Relaxed structures: amorphous SiO2/HfO2 with an oxide layer of 50% Ba and 50% Cs

Each slab has the added oxide between SiO2 below and HfO2 above. Learned potentials melted, quenched and relaxed it. DFT then relaxed only its middle, for up to 12 steps.

A slab (Ba4Cs4Hf24O102Si24), relaxed in r2SCAN:
158
Lattice="10.5 0 0 0 10.5 0 0 0 30" pbc="T T F"
O 2.317 4.683 5.196
O 4.77 3.497 5.389
O 10.159 4.002 5.358
O 4.715 6.122 5.466
O 7.372 3.883 5.748
Si 3.841 4.795 5.788
O 1.594 2.268 5.969
Si 1.159 3.825 5.984
O 6.919 7.622 6
O 6.469 1.469 6.221
O 2.811 0.039 6.342
Si 6.066 3.047 6.272
Si 8.874 3.632 6.309
O 8.157 9.908 6.342
Si 5.41 7.195 6.476
O 4.389 8.449 6.544
O 8.982 2.022 6.603
O 9.612 7.793 6.756
Si 7.846 0.887 6.899
Si 8.081 8.376 6.884
Si 2.26 1.358 7.118
Si 3.17 9.232 7.235
O 3.602 4.779 7.387
O 1.856 8.238 7.402
O 1.033 4.197 7.571
O 8.996 4.578 7.632
O 5.712 3.369 7.844
O 3.384 2.216 7.93
Si 0.318 7.854 7.877
O 5.585 6.609 7.991
O 1.217 0.791 8.221
Si 4.162 3.597 8.329
O 7.567 8.204 8.443
O 7.768 0.681 8.484
Si 10.361 4.846 8.485
O 3.718 9.927 8.611
O 0.245 6.421 8.651
O 10.392 9.069 8.853
Si 6.425 7.234 9.176
Si 0.476 0.055 9.43
O 4.57 4.12 9.821
Si 7.232 1.448 9.866
O 7.141 3.094 9.924
O 10.272 4.061 9.863
O 10.146 1.344 9.965
O 5.498 8.278 10.011
Si 4.085 9.122 10.006
O 6.761 5.876 10.056
O 5.804 0.78 10.21
O 2.889 8.036 10.294
Si 6.136 4.332 10.355
Si 0.155 2.736 10.755
O 1.199 10.004 10.783
O 8.043 0.997 11.215
O 1.634 2.752 11.198
Si 1.74 8.566 11.316
O 3.976 10.082 11.297
O 0.511 7.486 11.528
Si 5.326 0.392 11.77
O 9.625 2.866 12.041
O 5.983 4.288 11.961
Ba 8.543 8.966 12.193
O 4.95 1.835 12.458
Si 8.581 1.76 12.589
O 6.239 9.931 12.639
O 2.127 8.547 12.918
Si 5.813 3.091 13.104
Si 0.903 7.349 13.19
O 7.342 2.517 13.331
Ba 2.428 3.525 13.432
O 9.185 0.621 13.52
O 1.542 6.024 13.684
Cs 5.072 6.722 13.709
O 10.283 8.125 14.005
O 5.069 3.717 14.332
Ba 0.666 10.409 15.075
O 1.67 2.194 15.419
Cs 7.732 3.534 16.132
O 6.43 6.301 16.225
Cs 7.095 10.183 16.329
Cs 0.994 6.698 16.467
O 10.12 1.237 17.159
Hf 1.001 2.63 17.221
O 10.451 4.296 17.251
O 8.35 7.771 17.519
Si 7.118 6.71 17.585
Ba 4.345 4.66 18.231
O 2.757 2.415 18.403
O 7.752 5.512 18.538
O 2.93 6.799 18.727
O 5.879 7.035 18.701
O 5.584 2.525 18.863
O 8.331 2.808 18.937
O 3.018 9.87 18.936
O 0.281 9.799 18.963
O 5.504 9.922 18.965
O 8.251 9.984 18.968
O -0.001 6.43 19.103
Hf 4.223 1.078 19.329
Hf 9.475 1.088 19.346
O 0.316 2.788 19.252
Hf 9.568 4.51 19.254
Hf 9.471 8.264 19.254
Hf 4.168 8.236 19.413
O 2.748 4.647 20.314
Hf 6.876 2.862 20.444
Hf 1.65 6.392 20.435
Hf 6.856 6.196 20.543
Hf 1.611 9.869 20.522
Hf 6.873 9.868 20.499
Hf 1.779 2.955 20.589
O 7.995 7.985 20.552
O 7.99 1.127 20.798
O 2.813 1.18 20.779
O 5.569 4.649 20.823
O 8.135 4.614 20.793
O 2.783 8.138 20.876
O 0.238 0.981 20.972
O 5.477 1.077 20.978
O 0.312 4.643 20.954
O 5.481 8.11 20.988
O 0.255 8.179 20.954
O 1.413 2.862 22.622
O 6.664 2.859 22.625
O 1.409 6.37 22.62
O 6.661 6.358 22.624
O 1.415 9.861 22.617
O 6.666 9.854 22.625
O 4.14 2.861 22.819
O 9.388 2.862 22.813
O 4.136 6.361 22.816
O 9.384 6.363 22.813
O 4.141 9.86 22.818
O 9.389 9.861 22.812
Hf 0.006 1.112 23.103
Hf 5.256 1.11 23.111
Hf 0.002 4.614 23.104
Hf 5.253 4.612 23.11
Hf 0.005 8.112 23.102
Hf 5.254 8.11 23.109
Hf 2.668 2.86 24.206
Hf 7.92 2.859 24.206
Hf 2.665 6.362 24.204
Hf 7.918 6.36 24.206
Hf 2.668 9.859 24.203
Hf 7.923 9.858 24.205
O 1.377 1.113 24.574
O 3.817 1.11 24.632
O 6.629 1.112 24.581
O 9.069 1.109 24.626
O 1.373 4.616 24.575
O 3.814 4.611 24.632
O 6.627 4.612 24.579
O 9.067 4.611 24.629
O 1.376 8.117 24.575
O 3.816 8.108 24.631
O 6.627 8.11 24.582
O 9.069 8.111 24.628

A slab (Ba4Cs4Hf24O102Si24), relaxed in r2SCAN:
158
Lattice="10.5 0 0 0 10.5 0 0 0 30" pbc="T T F"
O 1.498 8.148 5.139
O 9.318 9.075 5.241
O 4.139 8.991 5.269
O 6.758 9.815 5.508
O 3.448 6.298 5.559
Si 2.994 7.885 5.742
Si 0.307 8.926 5.93
O 0.81 10.486 6.033
Si 5.265 9.789 6.195
Si 8.231 9.89 6.167
O 5.073 0.924 6.369
O 8.931 0.849 6.559
O 4.364 3.748 6.6
O 0.397 2.699 6.811
Si 3.603 5.219 6.82
Si 0.012 1.104 6.922
Si 4.455 2.186 7.206
O 2.082 4.79 7.25
O 2.825 8.132 7.35
O 10.45 8.149 7.349
O 2.952 1.601 7.405
O 5.263 8.869 7.572
O 8.076 9.159 7.6
Si 1.056 3.74 7.92
O 4.382 6.175 7.928
O 8.307 6.559 8.02
Si 4.171 7.804 8.208
Si 9.045 8.014 8.178
O 0.596 0.721 8.42
O 5.297 2.321 8.605
Si 2.056 1.378 8.738
O 6.665 4.502 8.72
O 10.365 4.466 8.727
O 1.788 2.926 9.131
Si 7.456 5.827 9.15
O 8.182 2.671 9.331
Si 6.562 3.067 9.365
O 3.994 8.183 9.736
O 9.291 8.252 9.783
O 2.795 0.597 9.924
Si 9.303 3.842 9.883
O 6.557 6.943 9.85
O 8.483 5.197 10.248
Cs 6.908 10.321 10.774
O 6.131 3.054 10.932
O 4.949 5.476 10.941
O 9.835 3.264 11.278
Si 3.825 8.072 11.332
Si 9.308 7.841 11.382
Si 2.615 0.348 11.528
Si 6.307 6.617 11.487
O 0.022 6.808 11.692
O 2.643 7.07 11.677
Si 5.526 4.29 11.833
O 1.099 0.038 11.877
O 7.818 7.384 11.862
O 3.561 9.582 11.886
O 5.269 7.778 12.037
O 3.147 1.628 12.333
O 9.532 9.103 12.368
O 9.284 1.053 12.588
O 6.614 5.318 12.557
Si 1.387 6.692 12.645
Si 9.417 2.668 12.778
O 4.666 3.607 13.009
O 1.524 5.107 13.037
Si 10.383 10.375 12.962
Si 3.773 2.369 13.63
O 8.142 3.204 13.552
O 0.249 2.914 13.677
O 1.349 7.579 13.943
Si 1.262 4.044 14.247
Cs 8.96 6.076 14.155
O 2.631 3.162 14.507
O 0.278 10.409 14.495
O 4.584 1.483 14.652
Cs 4.465 8.605 14.867
Ba 6.279 3.904 15.166
Cs 7.948 0.48 15.589
O 0.74 4.664 15.62
O 6.78 6.31 15.884
Ba 2.01 0.947 16.307
Ba 1.074 7.288 16.431
O 6.263 9.008 17.068
O 2.692 9.15 17.167
O 9.125 8.208 17.303
Hf 7.339 7.36 17.372
O 6.981 3.296 17.532
Ba 9.656 3.978 17.843
O 1.322 2.649 18.458
O 7.598 5.667 18.639
O 1.139 5.46 18.704
O 0.705 0.093 18.771
O 7.914 0.211 18.772
O 4.268 0.305 18.785
O 4.289 2.948 18.802
O 4.28 5.437 18.754
O 0.84 8.141 18.89
Hf 5.992 9.691 18.916
Hf 5.994 4.118 18.964
Hf 2.63 9.266 19.131
Hf 9.602 9.26 19.12
Hf 2.592 4.05 19.181
O 7.307 8.168 19.447
O 4.599 8.283 19.364
O 9.53 2.516 20.021
Hf 0.825 1.515 20.215
O 6.306 2.686 20.349
Hf 0.82 6.655 20.32
Hf 7.94 1.41 20.404
Hf 4.302 1.554 20.357
Hf 4.215 6.624 20.39
Hf 7.998 6.519 20.453
O 9.577 7.832 20.54
O 2.538 7.775 20.602
O 2.543 2.67 20.684
O 2.587 0.146 20.76
O 6.06 0.146 20.815
O 9.582 0.06 20.848
O 9.607 5.341 20.81
O 6.076 5.557 20.794
O 2.607 5.297 20.851
O 0.843 1.27 22.494
O 4.328 1.263 22.489
O 7.848 1.265 22.494
O 0.845 6.519 22.489
O 4.344 6.515 22.492
O 7.826 6.518 22.494
O 0.838 3.996 22.692
O 4.337 3.986 22.676
O 7.833 3.992 22.682
O 0.843 9.242 22.681
O 4.341 9.238 22.683
O 7.845 9.242 22.691
Hf 2.591 5.109 22.973
Hf 6.083 5.112 22.977
Hf 9.585 5.107 22.974
Hf 2.592 10.36 22.975
Hf 6.091 10.353 22.973
Hf 9.595 10.361 22.981
Hf 0.839 2.524 24.078
Hf 4.335 2.523 24.07
Hf 7.836 2.526 24.072
Hf 0.843 7.776 24.072
Hf 4.34 7.772 24.076
Hf 7.839 7.771 24.078
O 2.587 1.232 24.45
O 6.086 1.232 24.437
O 2.592 6.482 24.444
O 9.588 6.482 24.441
O 9.593 1.233 24.452
O 2.592 3.674 24.501
O 6.083 3.672 24.501
O 9.581 3.673 24.5
O 6.085 6.48 24.455
O 2.59 8.924 24.502
O 6.09 8.922 24.503
O 9.595 8.922 24.504

A slab (Ba4Cs4Hf24O102Si24), relaxed in r2SCAN:
158
Lattice="10.5 0 0 0 10.5 0 0 0 30" pbc="T T F"
O 9.98 6.447 5.156
O 8.835 9.25 5.177
O 1.002 4.284 5.502
O 8.344 1.584 5.583
Si 9.176 7.733 5.795
O 3.7 4.014 5.92
O 8.813 4.104 5.898
O 4.013 0.08 5.958
O 2.123 1.965 6.023
Si 10.143 5.045 5.997
O 7.734 7.048 5.987
O 5.351 8.254 5.95
Si 8.335 0.041 6.106
O 6.27 3.27 6.168
Si 2.203 3.553 6.328
Si 7.845 2.907 6.419
O 1.362 9.98 6.382
O 6.756 10.362 6.445
O 5.545 5.747 6.538
Si 2.582 0.539 6.61
Si 5.262 9.753 6.574
Si 5.084 4.227 6.736
Si 6.294 7.138 6.668
O 10.095 8.07 7.091
O 9.394 0.018 7.361
Si 0.196 9.522 7.447
O 10.331 5.324 7.599
O 1.98 3.914 7.916
O 7.871 2.614 8.034
O 2.798 0.661 8.209
O 6.611 7.559 8.215
O 4.989 9.603 8.161
O 4.756 4.007 8.305
Si 0.583 4.335 8.645
O 10.26 2.956 8.818
O 0.914 9.46 8.895
Si 6.046 8.818 9.085
Si 8.797 2.549 9.377
O 7.166 9.861 9.5
Si 2.044 10.478 9.487
Si 4.83 3.683 9.868
O 1.057 5.063 10.037
O 8.894 1.091 10.062
O 5.96 2.484 10.116
O 3.465 2.846 10.335
O 2.846 9.338 10.337
O 5.291 8.29 10.426
O 1.229 0.894 10.532
O 8.548 3.678 10.553
O 5.112 4.944 10.752
Si 7.981 10.444 10.786
O 4.707 0.311 11.067
Si 4.227 9.286 11.188
Si 5.666 1.564 11.41
O 8.572 9.232 11.585
Si 1.283 5.079 11.668
Ba 6.921 6.175 11.682
O 7.051 0.862 11.832
Ba 0.426 8.511 11.752
Si 3.269 2.76 11.947
Si 0.872 1.264 12.114
Si 9.22 3.722 12.085
O 10.331 2.516 12.152
O 10.215 5.052 12.187
O 2.34 4.029 12.276
O 1.914 6.446 12.285
O 4.811 2.465 12.512
O 3.938 8.752 12.641
O 2.389 1.595 12.651
O 0.332 0.117 13.044
O 8.077 3.878 13.155
O 6.111 7.464 13.619
Si 2.027 6.663 14.016
Si 4.683 8.056 13.967
O 1.174 8.036 14.122
O 3.646 6.855 14.364
Cs 8.284 0.841 14.531
O 1.565 5.447 14.909
O 4.564 9.223 15.065
Cs 5.433 4.223 15.301
Cs 8.743 7.648 15.32
Ba 1.597 10.238 15.461
Cs 10.035 3.882 15.832
O 6.416 0.796 16.689
O 10.125 0.881 16.738
O 6.468 8.06 16.919
Hf 5.208 9.693 16.904
O 3.461 0.409 17.026
Ba 2.909 6.291 17.384
O 5.255 5.492 18.13
O 0.781 5.038 18.186
O 4.366 8.349 18.246
O 4.799 2.835 18.324
O 8.329 2.845 18.272
O 8.314 5.545 18.277
O 1.046 7.882 18.299
Hf 6.597 1.709 18.472
O 1.388 2.307 18.506
Hf 6.678 6.833 18.535
O 8.61 8.01 18.457
Hf 9.902 1.411 18.583
Hf 3.259 1.476 18.724
Hf 10.068 6.509 18.866
O 5.248 0.278 19.063
O 8.014 0.419 19.137
O 10.358 10.278 19.686
O 3.015 5.056 19.754
O 2.821 10.349 19.824
Hf 1.305 3.94 19.883
Hf 4.849 4.266 19.866
Hf 8.267 4.127 19.974
Hf 1.373 8.94 19.959
Hf 4.563 9.139 20.015
Hf 8.533 9.224 19.975
O 6.619 5.356 20.248
O 6.543 8.226 20.201
O 6.583 2.743 20.352
O 10 2.659 20.373
O 10.023 5.197 20.369
O 3.134 2.64 20.453
O 3.038 7.867 20.52
O 10.109 7.856 20.514
O 1.309 3.833 22.085
O 4.807 3.832 22.088
O 8.312 3.836 22.091
O 1.313 9.082 22.098
O 4.822 9.086 22.096
O 8.318 9.087 22.101
O 1.314 1.308 22.279
O 4.813 1.31 22.286
O 8.314 1.313 22.292
O 1.313 6.562 22.284
O 4.813 6.562 22.283
O 8.313 6.563 22.29
Hf 3.062 2.427 22.57
Hf 6.562 2.428 22.577
Hf 10.065 2.428 22.573
Hf 3.064 7.678 22.578
Hf 6.565 7.679 22.582
Hf 10.065 7.681 22.583
Hf 1.311 5.091 23.668
Hf 4.81 5.092 23.67
Hf 8.312 5.093 23.674
Hf 1.315 10.346 23.675
Hf 4.815 10.344 23.677
Hf 8.315 10.345 23.682
O 3.06 3.802 24.038
O 6.561 3.802 24.044
O 10.062 3.804 24.042
O 3.067 9.053 24.047
O 3.062 0.995 24.101
O 6.562 0.995 24.106
O 10.068 0.996 24.103
O 3.062 6.242 24.099
O 6.559 6.242 24.105
O 10.064 6.243 24.103
O 6.565 9.055 24.052
O 10.065 9.054 24.055

A slab (Ba4Cs4Hf24O102Si24), relaxed in r2SCAN:
158
Lattice="10.5 0 0 0 10.5 0 0 0 30" pbc="T T F"
O 6.786 10.088 5.191
O 1.712 0.873 5.32
O 9.535 0.22 5.397
O 4.285 0.281 5.385
O 4.627 8.132 5.451
O 3.583 2.873 5.743
O 4.343 5.45 5.698
O 7.779 2.079 5.751
O 2.183 6.984 5.766
Si 5.308 9.598 5.802
Si 8.001 0.454 5.929
Si 3.167 1.306 5.952
Si 0.483 0.132 6.131
O 9.868 6.897 6.076
Si 3.774 6.914 6.162
O 8.024 4.979 6.342
O 0.832 9.074 6.405
Si 4.42 4.039 6.526
Si 0.841 7.464 6.554
Si 7.532 3.424 6.675
O 5.934 3.531 6.733
Si 8.569 6.41 6.965
O 7.524 7.674 7.207
O 5.565 9.463 7.399
O 7.997 10.326 7.458
O 0.487 0.898 7.578
O 3.092 1.121 7.557
O 3.866 6.94 7.807
O 8.294 2.97 8.026
O 3.903 4.361 8.04
Si 7.041 9.083 7.961
O 1.005 6.893 8.078
Si 1.804 0.98 8.523
O 9.058 6.115 8.475
O 0.738 4.514 8.849
Si 3.947 5.738 8.913
Si 0.088 5.974 9.025
O 2.14 10.137 9.358
O 6.953 9.043 9.54
O 1.654 2.184 9.556
Cs 4.918 1.046 9.719
Si 8.337 2.903 9.697
O 5.304 6.236 9.717
Si 0.893 3.503 10.112
O 2.908 5.549 10.108
O 8.011 1.379 10.195
O 9.787 3.231 10.381
O 3.737 8.295 10.431
O 7.184 3.808 10.46
O 0.04 6.344 10.592
Si 2.502 9.354 10.76
Si 4.774 7.146 10.964
O 8.854 8.241 11.09
O 1.055 8.669 11.143
Si 7.342 8.755 11.08
O 4.57 3.817 11.153
O 1.717 3.968 11.424
Si 10.333 7.678 11.489
Si 6.083 3.579 11.72
Si 3.268 4.771 11.666
O 6.129 7.819 11.65
Si 7.678 1.177 11.812
O 3.065 10.27 11.912
O 6.247 1.962 12.042
O 7.238 10.098 11.971
O 4.041 6.288 12.124
O 8.787 1.658 12.805
O 6.417 4.311 13.092
O 10.226 7.399 13.057
O 3.292 4.308 13.302
Cs 0.866 0.515 13.515
Ba 9.327 4.05 13.792
Ba 4.217 8.808 13.83
O 1.19 5.675 14.176
O 1.891 8.271 14.443
Si 2.181 4.418 14.465
Si 0.656 7.236 14.451
O 1.236 3.11 14.59
Hf 5.86 3.709 15.101
Cs 7.813 0.396 15.277
O 7.68 3.759 15.511
O 10.224 7.383 15.741
O 5.343 1.917 15.841
O 2.788 4.395 15.969
O 5.176 5.279 15.996
O 4.826 9.527 16.099
O 2.68 1.007 16.317
Cs 7.359 7.122 16.327
Hf 1.681 2.659 16.624
O 10.26 2.695 16.871
Ba 1.625 8.9 17.069
Hf 4.532 0.556 17.16
Hf 4.06 5.162 17.709
O 7.853 0.64 18.022
O 0.277 0.407 18.249
O 2.493 6.603 18.163
O 2.403 3.508 18.305
O 5.208 3.608 18.315
O 5.446 6.594 18.293
Hf 9.215 1.939 18.409
O 3.023 10.419 18.682
O 5.559 10.416 18.899
O 8.079 3.462 19.069
O 9.14 9.012 19.706
Hf 6.31 3.299 19.898
Hf 7.518 10.291 19.904
O 3.891 5.337 20.084
Hf 2.374 6.767 20.127
Hf 0.208 10.282 20.07
Ba 9.181 6.371 20.19
Hf 5.428 6.861 20.181
Hf 4.077 10.377 20.248
O 9.199 1.071 20.265
O 4.139 1.989 20.328
Hf 2.571 3.167 20.258
O 3.911 8.207 20.352
O 1.181 8.439 20.601
O 6.635 1.472 20.749
O 1.392 1.594 20.686
O 1.284 5.083 20.684
O 6.578 5.174 20.699
O 6.606 8.487 20.668
O 2.703 3.296 22.348
O 7.954 3.292 22.344
O 2.704 6.795 22.346
O 7.953 6.791 22.345
O 2.703 10.293 22.347
O 7.953 10.291 22.345
O 0.175 3.292 22.543
O 5.426 3.292 22.542
O 0.175 6.794 22.542
O 5.424 6.792 22.54
O 0.175 10.294 22.542
O 5.424 10.292 22.54
Hf 1.288 1.543 22.831
Hf 6.538 1.542 22.827
Hf 1.288 5.045 22.831
Hf 6.539 5.042 22.827
Hf 1.289 8.544 22.83
Hf 6.538 8.543 22.827
Hf 3.953 3.292 23.932
Hf 9.201 3.292 23.931
Hf 3.951 6.791 23.931
Hf 9.2 6.791 23.93
Hf 3.952 10.291 23.932
Hf 9.202 10.291 23.931
O 2.654 1.545 24.305
O 7.903 1.545 24.302
O 2.654 5.049 24.306
O 7.904 5.044 24.303
O 2.655 8.545 24.306
O 7.904 8.543 24.302
O 5.096 1.542 24.353
O 10.346 1.541 24.355
O 5.096 5.041 24.353
O 10.345 5.042 24.353
O 5.097 8.541 24.351
O 10.346 8.542 24.355

A slab (Ba4Cs4Hf24O102Si24), relaxed in r2SCAN:
158
Lattice="10.5 0 0 0 10.5 0 0 0 30" pbc="T T F"
O 10.209 9.089 5.341
O 7.659 10.104 5.332
O 9.969 1.146 5.429
O 5.818 1.536 5.446
O 5.078 9.391 5.406
O 4.571 6.675 5.522
O 2.568 8.235 5.542
O 1.618 2.688 5.692
Si 6.171 0 5.907
O 4.926 4.071 5.893
O 2.42 5.132 5.933
Si 9.177 10.267 5.862
Si 4.148 8.184 5.996
O 7.561 3.459 6.081
Si 1.2 8.951 6.056
O 1.77 10.483 6.067
Si 0.911 1.338 6.198
Si 6.017 2.934 6.286
Si 4.015 5.354 6.311
Si 1.333 4.062 6.527
O 10.188 4.301 6.533
Si 8.727 3.839 7.17
O 0.701 8.116 7.36
O 6.209 0.022 7.537
O 9.097 10.41 7.502
O 4.386 8.223 7.619
O 0.667 1.459 7.798
O 5.759 2.565 7.856
O 4.184 5.686 7.92
O 1.819 3.884 8.048
O 8.077 5.046 8.031
O 8.884 2.545 8.144
Si 9.695 1.157 8.388
Si 5.887 1.155 8.647
Si 4.749 7.035 8.679
O 6.361 6.863 8.889
Si 0.97 7.788 8.895
O 4.372 0.235 9.089
O 1.503 6.273 9.089
Si 7.289 5.576 9.317
O 2.136 8.958 9.26
Si 1.74 4.704 9.415
Si 3.605 9.473 9.781
O 6.821 1.23 9.87
O 9.692 0.815 9.963
O 4.312 7.902 10.005
O 10.305 8.109 9.978
O 6.282 4.636 10.19
O 0.508 4.082 10.275
O 3.083 4.424 10.282
O 8.512 5.947 10.306
Cs 7.167 9.144 10.585
O 3.572 9.967 11.352
Si 9.665 0.833 11.583
Si 0.002 8.267 11.627
O 3.614 2.16 11.721
Si 3.316 3.74 11.738
Si 0.394 3.724 11.847
Si 6.212 4.428 11.805
Si 8.701 5.9 11.909
O 10.266 9.865 12.005
O 0.024 2.154 12.076
O 1.304 7.648 12.221
O 6.825 3.048 12.251
O 4.645 4.529 12.333
O 9.202 7.401 12.268
Si 4.046 0.698 12.355
O 8.281 0.898 12.412
O 9.751 4.745 12.429
O 5.682 0.65 12.483
O 1.878 3.98 12.534
O 7.184 5.594 12.479
Si 6.912 1.608 13.005
Ba 3.387 8.149 13.463
O 3.415 0.308 13.754
O 6.862 1.828 14.576
O 5.059 6.996 14.916
Cs 8.031 7.985 14.923
Cs 0.853 0.539 15.198
Ba 5.588 4.527 15.668
Cs 0.596 5.202 15.721
Ba 4.878 0.562 16.049
O 7.88 5.406 16.15
O 3.087 8.896 16.451
O 3.004 2.141 16.613
Hf 4.649 7.563 16.739
O 6.138 8.935 16.822
O 3.483 5.804 16.927
O 8.873 10.171 16.917
Ba 8.298 2.168 17.101
O 9.576 4.218 17.914
O 6.561 3.951 18.111
Hf 7.981 5.539 18.105
O 6.055 6.684 18.053
Hf 7.721 9.301 18.141
O 1.134 0.404 18.179
O 8.726 7.456 18.201
O 6.618 0.593 18.288
O 1.123 7.359 18.255
Hf 2.279 9.155 18.38
Hf 2.553 2.007 18.473
O 1.706 3.943 18.466
Hf 2.575 5.804 18.721
O 3.695 0.073 18.804
O 3.706 7.758 18.893
O 4.281 2.427 19.383
O 9.437 2.114 19.539
Hf 10.483 3.924 19.713
Hf 5.414 0.589 19.811
Hf 5.603 3.868 19.847
O 4.157 5.391 19.849
Hf 10.213 7.429 19.782
O 9.205 9.376 19.773
Hf 10.451 0.474 19.898
O 9.307 5.636 19.931
Hf 5.385 7.156 19.874
O 6.247 9.088 20.106
O 1.384 2.08 20.32
O 6.688 5.635 20.336
O 1.281 5.738 20.337
O 1.319 9.147 20.256
O 6.582 2.169 20.423
O 0.139 0.4 21.967
O 5.39 0.399 21.969
O 0.136 3.895 21.965
O 5.387 3.897 21.969
O 0.142 7.398 21.967
O 5.39 7.396 21.968
O 2.668 0.397 22.165
O 7.917 0.397 22.171
O 2.665 3.897 22.166
O 7.916 3.896 22.164
O 2.669 7.395 22.165
O 7.918 7.397 22.162
Hf 1.554 2.146 22.45
Hf 6.805 2.147 22.454
Hf 1.555 5.647 22.451
Hf 6.804 5.646 22.451
Hf 1.556 9.146 22.451
Hf 6.806 9.146 22.453
Hf 4.142 0.397 23.554
Hf 9.394 0.395 23.555
Hf 4.14 3.896 23.556
Hf 9.391 3.895 23.552
Hf 4.142 7.395 23.555
Hf 9.391 7.395 23.552
O 0.19 2.147 23.924
O 5.438 2.148 23.927
O 0.187 5.646 23.922
O 5.437 5.645 23.925
O 0.189 9.148 23.923
O 5.439 9.145 23.925
O 2.997 2.147 23.977
O 8.248 2.148 23.98
O 2.995 5.647 23.98
O 8.246 5.646 23.975
O 2.998 9.147 23.977
O 8.247 9.144 23.979

A slab (Ba4Cs4Hf24O102Si24), relaxed in r2SCAN:
158
Lattice="10.5 0 0 0 10.5 0 0 0 31" pbc="T T F"
O 7.376 3.233 5.404
O 6.539 0.26 5.812
Si 7.037 1.801 6.189
O 9.09 5.178 6.304
Si 7.638 4.477 6.445
O 6.461 5.6 6.358
O 8.537 1.467 6.717
O 4.227 7.091 6.818
O 10.352 9.984 6.773
O 5.668 2.308 6.929
O 6.605 8.215 6.876
O 0.634 2.072 6.997
O 10.481 7.232 7.032
Si 6.073 9.755 7.028
Si 5.798 6.813 7.187
O 4.453 9.65 7.165
Si 9.944 0.983 7.303
O 2.06 8.692 7.299
O 3.15 3.108 7.394
O 0.946 4.693 7.406
Si 10.15 5.696 7.429
Si 0.469 8.68 7.549
Si 3.575 8.362 7.635
Si 1.544 3.213 7.735
O 7.687 3.846 7.943
Si 4.573 2.698 8.055
O 6.627 10.364 8.444
O 5.784 6.479 8.794
O 9.738 0.863 8.904
O 9.519 5.755 8.923
O 4.537 1.378 9.011
O 5.279 3.87 8.969
O 0.088 8.867 9.131
O 3.736 7.984 9.224
O 1.504 2.949 9.323
Si 6.876 3.673 9.327
Si 5.978 0.838 9.576
O 6.952 2.139 9.819
Si 4.875 7.068 10.007
Si 10.238 10.427 10.271
O 7.559 4.654 10.416
Si 9.115 5.161 10.374
Ba 1.23 7.381 10.721
Si 0.778 2.85 10.794
O 10.139 4.029 10.784
O 8.701 9.911 10.802
O 6.048 0.103 11.006
O 5.993 7.749 10.952
O 0.082 1.461 11.071
O 3.972 6.217 11.065
O 0.844 9.694 11.215
O 9.298 6.363 11.47
Si 7.484 10.257 11.762
O 1.853 3.316 11.946
Si 6.303 7.68 12.548
O 7.891 1.048 12.646
Si 3.608 6.49 12.71
O 7.03 9.089 12.832
O 2.35 7.385 12.927
Si 8.891 6.315 13.067
O 7.285 6.501 13.066
Cs 5.923 3.185 13.302
O 3.46 4.99 13.31
O 4.933 7.283 13.318
Si 2.395 3.712 13.463
Cs 2.231 10.424 13.452
O 9.128 4.801 13.562
O 10.029 2.232 13.796
O 9.663 7.465 13.894
Si 8.832 1.109 13.969
O 3.142 2.591 14.258
O 1.078 4.31 14.307
O 9.443 10.13 14.272
Si 10.046 3.743 14.422
Si 9.456 8.669 15.049
O 7.896 1.76 15.082
O 9.522 3.82 15.937
O 8.136 8.277 15.895
O 0.129 8.668 16.165
Cs 5.574 6.91 16.557
O 4.75 10.339 16.656
Ba 0.575 5.906 16.874
Hf 8.491 2.209 16.959
O 8.209 0.238 17.187
Ba 2.47 9.538 17.424
Cs 3.639 2.948 17.511
O 6.678 2.313 17.663
Hf 6.152 0.284 17.836
O 2.708 7.034 17.787
Hf 8.668 8.845 17.861
O 10.238 2.048 17.971
O 9.544 7.102 18.459
O 6.812 8.9 18.516
O 5.024 0.649 19.437
O 9.412 9.954 19.424
O 1.631 0.044 19.601
O 1.542 5.068 19.578
Hf 10.496 1.253 19.719
O 4.73 5.711 19.658
Hf 2.871 6.618 19.673
O 8.793 4.758 19.91
O 3.458 8.419 20.342
Hf 9.762 6.561 20.381
O 1.046 7.608 20.589
O 8.738 1.689 20.727
O 0.753 2.542 20.973
O 3.715 2.979 21.023
O 8.513 7.965 21.012
O 6.365 2.904 21.08
Ba 5.829 7.992 21.145
Hf 4.992 1.322 21.216
Hf 5.073 4.523 21.238
Hf 1.905 9.418 21.209
Hf 8.284 3.602 21.338
Hf 8.643 9.97 21.302
Hf 1.704 4.12 21.35
O 6.739 0.08 21.797
O 3.324 5.502 21.84
O 0.021 10.401 21.823
O 3.434 0.182 21.885
O 10.471 5.229 21.872
O 6.862 5.325 21.86
O 1.651 4.062 23.486
O 5.145 4.063 23.485
O 8.648 4.067 23.48
O 1.646 9.313 23.483
O 5.154 9.314 23.481
O 8.645 9.315 23.483
O 1.647 1.338 23.683
O 5.151 1.338 23.676
O 8.649 1.343 23.667
O 1.651 6.588 23.678
O 5.148 6.59 23.674
O 8.648 6.59 23.676
Hf 3.398 0.225 23.966
Hf 6.9 0.223 23.965
Hf 10.396 0.225 23.967
Hf 3.399 5.473 23.971
Hf 6.897 5.475 23.966
Hf 10.398 5.476 23.966
Hf 1.648 2.811 25.07
Hf 5.15 2.808 25.068
Hf 8.648 2.809 25.062
Hf 1.648 8.059 25.066
Hf 5.15 8.059 25.066
Hf 8.647 8.06 25.067
O 3.398 4.101 25.444
O 6.897 4.1 25.436
O 10.396 4.103 25.437
O 3.398 9.352 25.435
O 6.897 9.351 25.441
O 10.393 9.352 25.438
O 3.4 1.66 25.494
O 6.903 1.658 25.491
O 10.393 1.661 25.493
O 3.4 6.911 25.494
O 6.897 6.909 25.493
O 10.398 6.911 25.492
